Relaxed structures: Pm-3m Ba3SnO(110) on Immm Ti3B4(001)

2 cells of Ba3SnO(110) on 9 of Ti3B4(001), with [1-1-1] along [310]; the film is strained by +3.6% and +2.5% in the plane and −1.5% along its normal. The learned potential PET-MAD placed the film on the substrate, for up to three pairs of terminations. DFT then relaxed up to 6 Å on each side of the interface, with the rest of the substrate held and the rest of the film rigid, and the same atoms of each slab alone.

The strained slab of Pm-3m Ba3SnO(110) alone (18 Ba, 6 O and 6 Sn atoms), relaxed in r2SCAN+rVV10:
30
Lattice="9.1 3.254 0 0 9.7621 0 0 0 24" pbc="T T F"
Ba 3.801 3.434 6.684
Ba 8.338 9.941 6.684
O 2.488 1.847 8.081
O 7.018 8.372 8.082
Ba 0.106 2.731 8.152
Ba 4.638 9.265 8.161
Sn 6.811 2.818 8.445
Sn 2.252 6.059 8.446
Ba 5.65 5.963 10.135
Ba 1.1 9.21 10.141
Ba 3.411 2.732 10.233
Ba 7.964 9.23 10.229
Sn 0.058 2.857 12.051
Ba 6.883 2.857 12.051
O 4.608 4.484 12.051
Ba 2.333 6.111 12.051
O 0.058 7.738 12.051
Sn 4.608 9.365 12.051
Ba 3.333 2.646 13.672
Ba 7.884 9.154 13.672
Ba 5.593 5.877 14.228
Ba 1.043 9.131 14.228
Sn 6.779 2.697 15.687
Sn 2.229 5.951 15.687
O 2.531 1.556 15.822
Ba 0.033 2.809 15.779
O 7.081 8.064 15.822
Ba 4.583 9.317 15.779
Ba 3.692 3.169 17.311
Ba 8.242 9.677 17.311
